Relaxed structures from a DFT study of a regular Ga-O bond near the interface of amorphous Al2O3 on amorphous InGaZnO4

They can include metastable forms and reference structures, such as a clean host or a free molecule. Learned potentials proposed many of the starting structures, and made any amorphous part.

A reaction's end (Al52Ga20H2In20O158Zn20), relaxed in HSE06:
272
Lattice="11 0 0 0 11 0 0 0 25.6374" pbc="T T T"
O 7.576 9.464 0.216
O 0.261 9.906 0.226
Ga 8.303 3.755 0.301
In 2.584 3.953 0.485
O 5.697 7.198 0.64
Zn 6.911 0.227 0.65
Zn 3.54 0.548 0.666
In 9.405 9.072 1.043
Ga 5.685 5.312 1.061
O 8.98 5.328 1.077
In 10.953 6.132 1.147
In 3.576 7.521 1.058
O 1.388 7.709 1.11
O 5.836 3.224 1.166
O 3.834 5.4 1.278
O 3.054 2.211 1.633
O 9.082 2.684 1.608
Zn 10.992 2.883 1.614
O 3.336 9.812 1.58
O 0.387 0.953 1.721
Zn 1.459 9.642 1.816
O 0.919 4.472 2.181
O 5.81 0.286 2.319
O 9.657 7.533 2.515
O 8.804 10.561 2.477
Ga 5.813 2.107 2.559
O 6.377 5.568 2.849
Zn 8.441 5.8 2.931
Ga 10.369 0.287 3.08
O 4.289 7.704 3.066
Ga 2.85 2.022 3.432
Zn 8.856 2.858 3.516
O 0.41 9.72 3.484
In 4.271 9.88 3.46
O 1.066 6.714 3.703
O 7.167 2.052 3.807
O 4.606 2.666 3.873
Ga 10.748 7.972 3.945
Zn 4.998 4.674 3.973
Ga 1.352 4.871 3.964
O 2.909 0.349 4.129
In 7.381 10.909 4.124
O 9.305 4.55 4.258
Zn 2.883 7.114 4.263
In 6.012 7.328 4.272
O 1.645 3.005 4.362
O 6.027 9.385 4.401
O 10.116 1.452 4.479
O 3.213 5.179 4.559
O 7.891 6.9 4.991
Zn 1.608 10.18 5.027
O 2.967 8.828 5.125
Ga 5.71 2.409 5.498
O 6.176 4.21 5.516
O 8.743 10.075 5.5
Zn 0.133 2.958 5.672
O 10.619 8.114 5.738
O 6.583 0.883 5.933
O 0.858 4.914 5.883
In 8.242 5.005 5.949
O 5.06 6.843 6.112
In 2.791 4.042 6.37
In 9.768 0.545 6.485
In 8.64 8.227 6.548
O 4.147 2.337 6.575
Zn 0.273 6.545 6.716
O 0.812 10.74 6.713
In 3.879 8.306 6.922
O 9.731 2.61 7.028
Zn 2.762 0.95 7.093
O 1.498 2.54 7.187
O 4.181 10.403 7.27
Zn 5.633 5.408 7.382
O 9.384 6.316 7.361
O 1.722 7.697 7.611
In 6.389 10.824 7.662
O 7.428 4.436 7.778
O 7.071 8.817 7.809
Ga 0.824 9.32 7.916
O 3.99 4.506 7.996
O 8.444 0.429 8.148
In 8.094 2.564 8.512
Ga 4.426 2.736 8.555
O 6.09 1.9 8.657
O 10.157 9.09 8.697
In 0.241 3.043 8.805
Zn 8.55 5.515 9.006
O 4.21 8.333 9.009
O 3.359 1.186 9.089
Ga 3.909 10.235 9.158
O 5.915 6.118 9.277
O 2.021 9.811 9.291
O 10.958 1.117 9.544
O 9.44 3.805 9.632
Zn 2.266 7.595 9.56
In 6.302 8.143 9.646
O 5.711 10.386 9.775
O 1.653 3.931 10.016
In 9.372 10.925 9.988
Zn 1.69 0.585 10.087
O 8.319 7.04 10.228
Ga 9.964 7.915 10.171
O 4.509 3.455 10.371
Ga 4.701 5.309 10.375
O 0.488 6.971 10.429
Zn 6.149 1.238 10.555
O 8.1 1.507 10.589
O 3.223 6.448 10.765
Ga 2.858 3.062 11.191
O 9.578 9.351 11.338
H 1.256 9.854 11.336
In 1.179 5.352 11.62
H 0.616 10.103 11.63
O 2.191 1.45 11.706
In 9.203 2.841 11.742
O 3.392 9.353 11.89
O 5.439 5.934 12.039
Zn 7.534 6.257 11.979
Ga 4.221 7.523 12.002
O 5.898 8.482 11.96
O 5.273 1.208 12.242
O 10.941 3.711 12.265
O 8.112 4.505 12.406
Zn 5 10.328 12.426
O 2.835 4.295 12.518
O 10.158 1.088 12.802
Ga 0.985 1.273 13.076
Ga 9.756 8.906 13.136
O 8.283 7.711 13.257
Ga 2.288 9.11 13.379
Zn 4.356 4.898 13.451
O 3.264 7.35 13.538
O 0.527 8.284 13.466
Ga 5.946 2.028 13.703
O 0.589 5.621 13.668
O 7.797 2.175 13.793
Ga 6.675 8.421 13.777
O 5.875 3.829 14.029
O 1.572 10.766 13.957
Al 0.06 4 14.052
Al 7.759 4.049 14.072
O 6.246 10.172 14.089
O 1.028 2.552 14.345
O 9.479 9.926 14.617
Al 0.647 6.981 14.686
In 9.318 1.057 14.795
O 9.451 3.819 14.852
O 7.47 5.563 15.059
O 3.115 9.22 15.146
O 5.74 7.596 15.238
Al 3.651 7.497 15.35
O 5.323 1.442 15.385
O 4.133 5.69 15.367
O 10.203 7.233 15.643
Al 1.963 10.438 15.696
Al 6.191 10.923 15.685
Al 5.833 5.676 15.842
O 1.981 6.769 15.772
O 3.083 3.404 15.861
Al 1.413 2.529 16.099
O 0.677 4.268 16.14
Al 2.46 5.046 16.113
Al 8.636 6.487 16.072
Al 9.831 8.971 16.082
O 7.829 0.312 16.23
O 2.251 1.007 16.337
Al 4.604 2.752 16.428
O 8.187 8.242 16.381
O 0.467 9.667 16.393
O 10.538 1.874 16.458
Al 9.835 3.576 16.671
O 5.754 4.09 16.791
O 5.535 9.746 16.808
Al 6.509 8.209 16.943
O 8.085 2.804 17.248
O 8.933 5.139 17.211
O 3.968 7.66 17.311
O 6.659 6.382 17.374
Al 7.291 4.314 17.63
O 2.726 10.161 17.705
Al 7.904 1.151 17.78
O 4.301 1.929 17.943
O 2.531 5.213 17.882
Al 4.19 9.31 17.853
O 1.538 2.578 18.084
Al 0.982 9.582 18.102
Al 2.636 1.059 18.163
Al 2.733 6.879 18.346
O 10.32 3.51 18.508
Al 1.147 4.309 18.632
O 1.374 7.948 18.58
O 10.187 9.091 18.572
O 6.491 0.534 18.655
Al 10.89 1.792 18.658
O 6.729 8.487 18.724
O 0.868 0.205 18.846
O 9.329 0.812 18.758
O 0.114 5.749 18.898
Al 9.457 5.047 19.215
Al 7.203 6.777 19.153
O 7.463 4.739 19.339
O 8.939 6.83 19.336
Al 10.691 7.436 19.284
Al 5.121 1.506 19.48
O 4.548 9.35 19.637
Al 9.481 10.304 19.66
Al 6.379 9.965 19.795
O 3.341 0.884 19.897
O 3.465 6.744 19.955
O 1.869 4.252 20.348
O 5.952 6.386 20.36
O 0.447 1.916 20.46
O 5.984 2.802 20.461
O 7.993 10.169 20.506
Al 0.968 0.2 20.729
Al 4.849 7.766 20.741
Al 6.153 4.622 20.791
O 5.571 0.352 20.886
O 9.768 4.707 20.945
O 2.058 9.759 20.856
Al 3.75 10.464 20.949
O 0.102 7.474 21.01
Al 2.949 5.477 21.058
O 10.437 10.375 21.092
Al 1.299 3.007 21.475
O 6.199 8.785 21.457
O 4.373 4.571 21.64
Al 6.598 1.663 21.817
Al 0.058 5.778 21.808
Al 1.658 8.171 21.771
O 3.615 8.255 22.003
Al 7.59 9.62 22.133
O 8.259 2.346 22.249
O 1.826 6.286 22.153
O 7.184 4.853 22.307
Al 8.87 4.2 22.391
O 0.992 0.465 22.541
O 2.685 2.455 22.503
O 0.44 3.983 22.636
O 3.86 10.937 22.755
Al 4.141 3.361 22.911
Al 10.601 10.239 22.874
O 6.993 0.107 23.005
O 9.054 9.075 22.988
O 5.605 2.388 23.126
O 9.786 5.937 23.086
Al 2.461 0.853 23.305
O 0.758 8.854 23.273
O 5.036 6.46 23.602
Al 4.148 7.924 23.627
Al 6.579 5.762 23.709
Al 5.348 10.843 23.721
Al 9.282 7.461 23.754
Al 8.695 1.724 23.865
O 9.985 0.529 24.179
O 9.31 3.542 24.198
O 7.584 7.163 24.185
O 5.365 9.138 24.238
Al 0.097 3.925 24.324
O 4.061 3.476 24.676
O 2.831 8.056 24.758
O 2.136 0.53 24.962
Al 5.712 2.645 25.018
Al 1.04 8.393 25.004
O 6.693 4.617 25.102
O 5.191 0.812 25.215
O 7.499 1.959 25.175
O 0.998 5.122 25.219
O 10.266 7.659 25.221
Al 6.555 8.219 25.18
O 0.567 2.562 25.327
Al 0.428 0.737 25.489

A reaction's end (Al52Ga20H2In20O158Zn20), relaxed in HSE06:
272
Lattice="11 0 0 0 11 0 0 0 25.6374" pbc="T T T"
O 7.542 9.453 0.202
O 0.234 9.877 0.178
Ga 8.319 3.773 0.256
In 2.589 3.968 0.442
Zn 6.866 0.22 0.627
O 5.665 7.183 0.635
Zn 3.527 0.557 0.689
In 9.377 9.027 1.006
O 5.737 3.246 1.136
Ga 5.659 5.299 1.062
O 8.922 5.359 1.057
In 10.911 6.109 1.149
In 3.542 7.515 1.084
O 1.348 7.684 1.104
O 3.806 5.405 1.28
O 9.176 2.708 1.498
O 3.31 9.777 1.545
O 0.398 0.93 1.648
O 2.994 2.246 1.632
Zn 0.074 2.874 1.558
Zn 1.431 9.634 1.774
O 0.916 4.487 2.2
O 5.69 0.294 2.265
O 8.77 10.504 2.433
Ga 5.749 2.126 2.527
O 9.623 7.519 2.527
O 6.337 5.578 2.857
Zn 8.391 5.817 2.929
Ga 10.334 0.277 2.959
O 4.228 7.71 3.116
Ga 2.779 2.083 3.436
Zn 8.888 2.908 3.402
O 0.367 9.722 3.428
In 4.221 9.895 3.432
O 7.247 2.019 3.527
O 1.08 6.762 3.735
O 4.56 2.679 3.875
Ga 10.738 7.988 3.931
O 2.851 0.373 4.004
Zn 4.977 4.692 3.985
Ga 1.366 4.915 3.962
In 7.306 10.949 3.984
O 9.284 4.586 4.21
O 10.065 1.444 4.322
In 5.957 7.353 4.315
O 5.989 9.411 4.348
Zn 2.863 7.177 4.388
O 1.605 3.044 4.453
O 3.206 5.216 4.6
Zn 1.558 10.315 4.958
O 7.785 6.827 5.077
O 2.903 8.937 5.196
Ga 5.467 2.425 5.576
O 6.085 4.174 5.56
O 6.557 1.031 5.748
Zn 10.983 3.176 5.733
O 10.539 8.173 5.726
O 8.368 10.093 5.676
O 0.847 5.01 5.877
In 8.205 4.842 5.958
In 9.601 0.674 6.244
O 4.993 6.979 6.195
In 2.703 4.085 6.417
O 0.497 10.807 6.478
O 3.907 2.281 6.628
O 9.288 2.807 6.613
In 8.588 8.133 6.568
Zn 0.251 6.614 6.733
In 3.822 8.468 7.001
O 1.219 2.712 7.316
O 9.403 6.274 7.337
O 4.664 10.38 7.29
In 6.696 10.744 7.317
Zn 2.337 1.138 7.428
Zn 5.611 5.553 7.423
O 1.668 7.778 7.645
Ga 0.753 9.425 7.715
O 7.335 4.563 7.864
O 4.014 4.532 7.957
O 7.224 8.834 8.027
O 8.55 0.538 8.072
In 8.083 2.63 8.421
O 2.161 10.469 8.414
O 6.142 1.873 8.527
Ga 4.524 2.799 8.505
O 10.238 9.111 8.741
Zn 8.599 5.556 9.001
Ga 4.056 10.552 9.031
O 3.975 8.57 9.147
In 0.327 3.052 9.179
O 3.498 1.406 9.298
O 5.826 6.305 9.333
O 9.436 3.763 9.578
Zn 2.262 7.539 9.571
O 10.976 1.1 9.704
In 6.131 8.305 9.715
In 9.365 10.869 9.906
O 1.915 3.909 10.047
O 5.623 10.425 10.112
Ga 10.094 7.894 10.202
Zn 1.503 0.125 10.299
O 4.748 3.466 10.346
O 8.486 6.972 10.299
O 0.587 6.87 10.433
Zn 6.146 1.377 10.497
Ga 4.801 5.294 10.453
O 8.102 1.44 10.576
H 1.465 9.547 10.713
O 3.291 6.427 10.835
Ga 3.088 2.82 11.101
O 9.714 9.357 11.342
H 2.779 9.611 11.33
In 1.408 5.273 11.637
O 2.172 1.33 11.679
In 9.167 2.738 11.766
Zn 7.7 6.24 11.987
O 5.863 8.433 12.026
O 10.946 3.698 12.105
O 5.511 5.854 12.139
Ga 4.316 7.361 12.131
O 3.409 9.402 12.056
O 5.266 1.307 12.237
Zn 5.209 10.376 12.23
O 8.147 4.451 12.425
O 2.998 4.085 12.463
O 10.199 1.129 12.882
Ga 1.04 1.256 13.113
Ga 9.8 8.904 13.122
O 8.311 7.723 13.25
Zn 4.391 4.742 13.513
O 0.54 8.198 13.489
Ga 2.246 9.054 13.509
O 3.259 7.345 13.579
Ga 5.985 2.002 13.733
O 0.722 5.508 13.68
O 7.84 2.149 13.815
Ga 6.713 8.414 13.815
Al 0.024 3.929 13.867
O 1.54 10.727 14.013
O 5.939 3.793 14.123
Al 7.802 4.03 14.1
O 6.301 10.181 14.061
O 1.069 2.606 14.34
O 9.518 9.888 14.618
Al 0.653 6.878 14.702
In 9.341 1.005 14.833
O 9.524 3.845 14.838
O 7.502 5.553 15.06
O 5.757 7.584 15.242
O 3.111 9.186 15.204
O 5.346 1.413 15.404
O 4.165 5.664 15.374
Al 3.674 7.465 15.397
O 10.213 7.168 15.649
Al 6.212 10.893 15.678
Al 5.868 5.637 15.848
O 1.997 6.723 15.789
Al 1.97 10.416 15.764
O 3.107 3.381 15.868
Al 1.418 2.516 16.119
Al 8.637 6.455 16.115
Al 9.857 8.922 16.075
O 7.849 0.254 16.241
Al 2.507 5.02 16.156
O 2.268 1 16.343
O 10.561 1.855 16.416
Al 4.623 2.721 16.448
O 0.732 4.24 16.406
O 8.209 8.222 16.38
O 0.471 9.633 16.425
Al 9.877 3.549 16.68
O 5.766 4.067 16.824
O 5.542 9.722 16.798
Al 6.53 8.195 16.949
O 8.096 2.746 17.216
O 8.934 5.083 17.218
O 3.987 7.642 17.322
O 6.691 6.373 17.362
Al 7.312 4.242 17.647
O 2.726 10.139 17.705
Al 7.916 1.104 17.786
O 2.618 5.197 17.915
Al 4.202 9.297 17.857
O 4.306 1.896 17.955
O 1.542 2.518 18.129
Al 0.98 9.547 18.14
Al 2.641 1.034 18.186
Al 2.761 6.863 18.37
O 10.293 3.451 18.531
Al 1.136 4.296 18.508
O 1.387 7.912 18.585
O 10.195 9.05 18.595
O 6.497 0.5 18.655
Al 10.902 1.766 18.727
O 6.747 8.468 18.725
O 9.343 0.773 18.761
O 0.103 5.719 18.848
O 0.869 0.169 18.876
Al 9.465 5.005 19.218
Al 7.208 6.75 19.151
O 7.463 4.698 19.341
O 8.941 6.79 19.331
Al 10.693 7.391 19.278
Al 5.124 1.466 19.488
O 4.558 9.322 19.635
Al 9.485 10.266 19.672
Al 6.386 9.937 19.804
O 3.353 0.836 19.905
O 3.473 6.743 19.979
O 1.842 4.25 20.306
O 5.954 6.36 20.347
O 0.435 1.872 20.506
O 5.982 2.771 20.451
O 7.995 10.149 20.517
Al 0.963 0.159 20.759
Al 6.143 4.593 20.777
Al 4.858 7.737 20.761
O 2.046 9.717 20.844
O 5.585 0.32 20.891
O 9.771 4.674 20.945
Al 2.935 5.447 21.033
O 0.105 7.425 20.999
Al 3.743 10.408 20.961
O 10.431 10.337 21.107
Al 1.305 3.012 21.444
O 6.209 8.756 21.46
O 4.363 4.541 21.605
Al 6.593 1.639 21.811
Al 0.066 5.743 21.811
Al 1.654 8.135 21.767
O 3.621 8.275 22.003
Al 7.585 9.604 22.144
O 8.246 2.324 22.239
O 1.843 6.268 22.152
O 7.17 4.833 22.292
Al 8.851 4.179 22.377
O 2.676 2.425 22.471
O 0.996 0.398 22.568
O 0.474 3.991 22.621
O 3.858 10.924 22.746
Al 4.129 3.336 22.875
Al 10.591 10.196 22.886
O 6.99 0.09 23.019
O 9.043 9.048 22.996
O 5.595 2.375 23.108
O 9.774 5.91 23.074
Al 2.463 0.836 23.304
O 0.739 8.796 23.262
O 5.022 6.449 23.564
Al 4.127 7.907 23.631
Al 6.559 5.744 23.691
Al 9.262 7.427 23.745
Al 5.335 10.83 23.722
Al 8.669 1.699 23.858
O 9.964 0.51 24.162
O 9.31 3.524 24.165
O 7.562 7.144 24.177
O 5.341 9.124 24.237
Al 0.096 3.908 24.297
O 4.043 3.484 24.633
O 2.81 8.013 24.759
O 2.149 0.5 24.96
Al 5.697 2.657 24.996
Al 1.022 8.35 24.994
O 6.679 4.598 25.079
O 5.164 0.819 25.199
O 7.476 1.961 25.17
O 0.963 5.107 25.223
O 10.239 7.622 25.213
Al 6.528 8.2 25.174
O 0.601 2.538 25.26
Al 0.426 0.714 25.434
